Relaxed structures: Fm-3m ThSe(100) on P4/nmm BaHfN2(001)

1 cell of ThSe(100) on 1 of BaHfN2(001), with [01-1] along [100]; the film is strained by −1.6% and −1.6% in the plane and +0.9% along its normal. The learned potential PET-MAD placed the film on the substrate, for up to three pairs of terminations. DFT then relaxed up to 6 Å on each side of the interface, with the rest of the substrate held and the rest of the film rigid, and the same atoms of each slab alone.

The interface (6 Ba, 6 Hf, 12 N, 4 Se and 4 Th atoms), relaxed in r2SCAN+rVV10:
32
Lattice="4.1228 0 0 0 4.1228 0 0 0 48" pbc="T T F"
Ba 0.004 2.057 6.687
N 2.055 4.116 7.035
Hf 2.061 4.12 8.999
N 2.062 2.059 9.721
N 0 4.122 9.72
Hf 0.001 2.061 10.431
N 0 2.061 12.41
Ba 2.061 0 12.627
Ba 0 2.061 15.159
N 2.061 0 15.377
Hf 2.061 0 17.356
N 0 0 18.071
N 2.061 2.061 18.071
Hf 0 2.061 18.786
N 0 2.061 20.765
Ba 2.061 0 20.983
Ba 0 2.061 23.515
N 2.061 0 23.732
Hf 2.063 0.011 25.698
N 0.002 0.016 26.442
N 2.064 2.075 26.442
Hf 0.003 2.08 27.162
Ba 2.065 0.028 29.05
N 0.004 2.092 29.184
Th 0.007 2.115 31.693
Se 2.068 0.055 31.965
Th 2.074 0.1 34.822
Se 0.013 2.162 34.98
Se 2.078 0.11 37.714
Th 0.015 2.171 38.139
Th 2.076 0.085 40.603
Se 0.014 2.148 41.265

The strained slab of Fm-3m ThSe(100) alone (4 Se and 4 Th atoms), relaxed in r2SCAN+rVV10:
8
Lattice="4.1228 0 0 0 4.1228 0 0 0 23.04" pbc="T T F"
Se 2.081 0.305 6.68
Th 0.019 2.367 7.339
Th 2.084 0.317 9.859
Se 0.023 2.38 10.317
Se 2.085 0.317 12.877
Th 0.022 2.379 13.302
Th 2.083 0.293 15.766
Se 0.021 2.356 16.428
